Relaxed surfaces of LaBa24O25 (I4/m)

Miller indices refer to the conventional cell with roughly a = 8.7 Å, c = 27.6 Å. A slab's termination, or an adsorbate's site, needn't be the most stable one. Unless it was free, the lattice is the bulk crystal's, which may come from another functional.

A (001) slab (24 Ba, 1 La and 25 O atoms), relaxed in r2SCAN with the first 10 atoms held:
50
Lattice="8.7339 0 0 0 8.7339 0 0 0 26.8688" pbc="T T F"
O 0 0 13.15
Ba 6.12 0.873 13.436
O 3.511 1.739 13.397
Ba 0.873 2.614 13.436
O 6.995 3.511 13.397
Ba 4.367 4.367 13.437
O 1.739 5.223 13.397
Ba 7.861 6.12 13.436
O 5.223 6.995 13.397
Ba 2.614 7.861 13.436
Ba 6.11 0.868 7.867
Ba 0.868 2.624 7.867
Ba 4.367 4.367 7.87
Ba 7.865 6.11 7.867
Ba 2.624 7.865 7.867
O 3.536 1.717 8.099
O 7.016 3.536 8.099
O 1.717 5.198 8.099
O 5.198 7.016 8.099
O 0 0 8.271
La 0 0 10.619
O 6.337 0.82 10.571
O 0.82 2.397 10.571
O 4.367 4.367 10.555
O 7.914 6.337 10.571
O 2.397 7.914 10.571
Ba 3.471 1.748 10.652
Ba 6.986 3.471 10.652
Ba 1.748 5.263 10.652
Ba 5.263 6.986 10.652
Ba 0 0 16.219
O 6.132 0.871 16.238
Ba 3.499 1.748 16.21
O 0.871 2.602 16.238
Ba 6.986 3.499 16.21
Ba 1.748 5.234 16.21
O 7.863 6.132 16.238
Ba 5.234 6.986 16.21
O 2.602 7.863 16.238
O 4.367 4.367 16.26
O 0 0 18.742
O 3.5 1.741 18.779
O 6.993 3.5 18.779
O 1.741 5.234 18.779
O 5.234 6.993 18.779
Ba 6.111 0.875 18.966
Ba 0.875 2.623 18.966
Ba 4.367 4.367 18.972
Ba 7.859 6.111 18.966
Ba 2.623 7.859 18.966

A (001) slab with H added as an adsorbate (24 Ba, 1 H, 1 La and 25 O atoms), relaxed in r2SCAN with the first 29 atoms held:
51
Lattice="8.7339 0 0 0 8.7339 0 0 0 26.8688" pbc="T T F"
Ba 4.367 4.367 6.647
Ba 6.111 0.875 6.653
Ba 0.875 2.623 6.653
Ba 7.859 6.111 6.653
Ba 2.623 7.859 6.653
O 3.5 1.741 6.84
O 6.993 3.5 6.84
O 1.741 5.234 6.84
O 5.234 6.993 6.84
O 0 0 6.877
Ba 0 0 9.4
O 6.132 0.871 9.381
Ba 3.499 1.748 9.409
O 0.871 2.602 9.381
Ba 6.986 3.499 9.409
O 4.367 4.367 9.359
Ba 1.748 5.234 9.409
O 7.863 6.132 9.381
Ba 5.234 6.986 9.409
O 2.602 7.863 9.381
Ba 6.12 0.873 12.183
O 3.511 1.739 12.222
Ba 0.873 2.614 12.183
O 6.995 3.511 12.222
Ba 4.367 4.367 12.182
O 1.739 5.223 12.222
Ba 7.861 6.12 12.183
O 5.223 6.995 12.222
Ba 2.614 7.861 12.183
O 0.016 0.012 12.318
O 6.351 0.81 14.911
O 7.922 6.367 14.92
La 8.723 0 14.951
Ba 3.504 1.725 15.009
O 0.828 2.434 14.988
Ba 6.981 3.456 15.023
O 4.363 4.337 15.011
Ba 1.727 5.262 14.998
Ba 5.281 6.978 14.954
O 2.4 7.915 14.965
O 0.046 0.057 17.222
O 5.083 6.988 17.45
O 3.483 1.722 17.566
O 6.987 3.547 17.575
O 1.693 5.207 17.556
Ba 0.845 2.615 17.738
Ba 4.382 4.355 17.746
Ba 2.599 7.864 17.735
Ba 6.16 0.74 17.926
Ba 7.842 6.179 17.902
H 7.22 7.93 19.788

A (001) slab with H added as an adsorbate (24 Ba, 1 H, 1 La and 25 O atoms), relaxed in r2SCAN with the first 30 atoms held:
51
Lattice="8.7339 0 0 0 8.7339 0 0 0 26.8688" pbc="T T F"
Ba 6.11 0.868 6.617
Ba 0.868 2.624 6.617
Ba 4.367 4.367 6.62
Ba 7.865 6.11 6.617
Ba 2.624 7.865 6.617
O 3.536 1.717 6.849
O 7.016 3.536 6.849
O 1.717 5.198 6.849
O 5.198 7.016 6.849
O 0 0 7.021
O 6.337 0.82 9.321
O 0.82 2.397 9.321
O 4.367 4.367 9.305
O 7.914 6.337 9.321
O 2.397 7.914 9.321
La 0 0 9.369
Ba 3.471 1.748 9.402
Ba 6.986 3.471 9.402
Ba 1.748 5.263 9.402
Ba 5.263 6.986 9.402
O 0 0 11.9
O 3.511 1.739 12.147
O 6.995 3.511 12.147
O 1.739 5.223 12.147
O 5.223 6.995 12.147
Ba 6.12 0.873 12.186
Ba 0.873 2.614 12.186
Ba 4.367 4.367 12.187
Ba 7.861 6.12 12.186
Ba 2.614 7.861 12.186
Ba 3.499 1.763 14.931
Ba 7.001 3.5 14.931
Ba 1.747 5.235 14.939
Ba 5.218 6.984 14.931
Ba 0.002 8.717 14.93
O 6.132 0.871 15.017
O 0.874 2.629 15.033
O 7.891 6.127 15.031
O 2.601 7.833 15.03
O 4.339 4.369 15.054
O 8.731 0.016 17.465
O 3.506 1.729 17.511
O 6.981 3.5 17.51
O 5.252 7 17.511
O 1.746 5.234 17.639
Ba 6.115 0.873 17.704
Ba 0.796 2.497 17.734
Ba 4.491 4.286 17.745
Ba 7.732 6.19 17.735
Ba 2.701 7.984 17.737
H 1.744 5.244 18.615

A (001) slab with CH3 added as an adsorbate (24 Ba, 1 C, 3 H, 1 La and 25 O atoms), relaxed in r2SCAN with the first 29 atoms held:
54
Lattice="8.7339 0 0 0 8.7339 0 0 0 26.8688" pbc="T T F"
Ba 4.367 4.367 6.647
Ba 6.111 0.875 6.653
Ba 0.875 2.623 6.653
Ba 7.859 6.111 6.653
Ba 2.623 7.859 6.653
O 3.5 1.741 6.84
O 6.993 3.5 6.84
O 1.741 5.234 6.84
O 5.234 6.993 6.84
O 0 0 6.877
Ba 0 0 9.4
O 6.132 0.871 9.381
Ba 3.499 1.748 9.409
O 0.871 2.602 9.381
Ba 6.986 3.499 9.409
O 4.367 4.367 9.359
Ba 1.748 5.234 9.409
O 7.863 6.132 9.381
Ba 5.234 6.986 9.409
O 2.602 7.863 9.381
Ba 6.12 0.873 12.183
O 3.511 1.739 12.222
Ba 0.873 2.614 12.183
O 6.995 3.511 12.222
Ba 4.367 4.367 12.182
O 1.739 5.223 12.222
Ba 7.861 6.12 12.183
O 5.223 6.995 12.222
Ba 2.614 7.861 12.183
O 0.015 0.012 12.319
O 6.352 0.809 14.92
O 7.922 6.373 14.921
La 8.724 0.001 14.954
Ba 3.505 1.725 15.006
O 0.827 2.438 14.988
Ba 6.981 3.456 15.023
O 4.364 4.334 15.009
Ba 1.723 5.262 14.998
Ba 5.281 6.976 14.952
O 2.395 7.915 14.964
O 0.056 0.06 17.228
O 5.079 6.98 17.442
O 3.477 1.727 17.56
O 6.991 3.547 17.572
O 1.705 5.213 17.554
Ba 0.849 2.628 17.733
Ba 4.379 4.348 17.74
Ba 2.6 7.861 17.724
Ba 6.168 0.733 17.919
Ba 7.829 6.195 17.903
C 7.25 8.04 20.194
H 7.82 0.249 20.326
H 6.287 8.218 20.709
H 7.768 7.339 20.872

A (001) slab with CH3 added as an adsorbate (24 Ba, 1 C, 3 H, 1 La and 25 O atoms), relaxed in r2SCAN with the first 30 atoms held:
54
Lattice="8.7339 0 0 0 8.7339 0 0 0 26.8688" pbc="T T F"
Ba 6.11 0.868 6.617
Ba 0.868 2.624 6.617
Ba 4.367 4.367 6.62
Ba 7.865 6.11 6.617
Ba 2.624 7.865 6.617
O 3.536 1.717 6.849
O 7.016 3.536 6.849
O 1.717 5.198 6.849
O 5.198 7.016 6.849
O 0 0 7.021
O 6.337 0.82 9.321
O 0.82 2.397 9.321
O 4.367 4.367 9.305
O 7.914 6.337 9.321
O 2.397 7.914 9.321
La 0 0 9.369
Ba 3.471 1.748 9.402
Ba 6.986 3.471 9.402
Ba 1.748 5.263 9.402
Ba 5.263 6.986 9.402
O 0 0 11.9
O 3.511 1.739 12.147
O 6.995 3.511 12.147
O 1.739 5.223 12.147
O 5.223 6.995 12.147
Ba 6.12 0.873 12.186
Ba 0.873 2.614 12.186
Ba 4.367 4.367 12.187
Ba 7.861 6.12 12.186
Ba 2.614 7.861 12.186
O 6.141 0.868 14.773
O 7.866 6.12 14.799
O 0.882 2.617 14.906
O 4.369 4.344 14.937
O 2.602 7.86 14.881
Ba 3.544 1.722 15.006
Ba 6.99 3.486 15.028
Ba 1.719 5.245 14.994
Ba 5.268 6.988 14.952
Ba 8.708 8.73 14.956
O 0.023 0.084 17.427
O 5.146 7.005 17.462
O 3.47 1.773 17.578
O 6.983 3.562 17.61
O 1.713 5.279 17.567
Ba 0.865 2.629 17.717
Ba 4.387 4.348 17.722
Ba 2.615 7.857 17.701
Ba 6.175 0.729 18.014
Ba 7.827 6.177 17.951
C 7.06 7.739 20.363
H 6.512 6.824 20.639
H 8.114 7.592 20.65
H 6.682 8.523 21.035
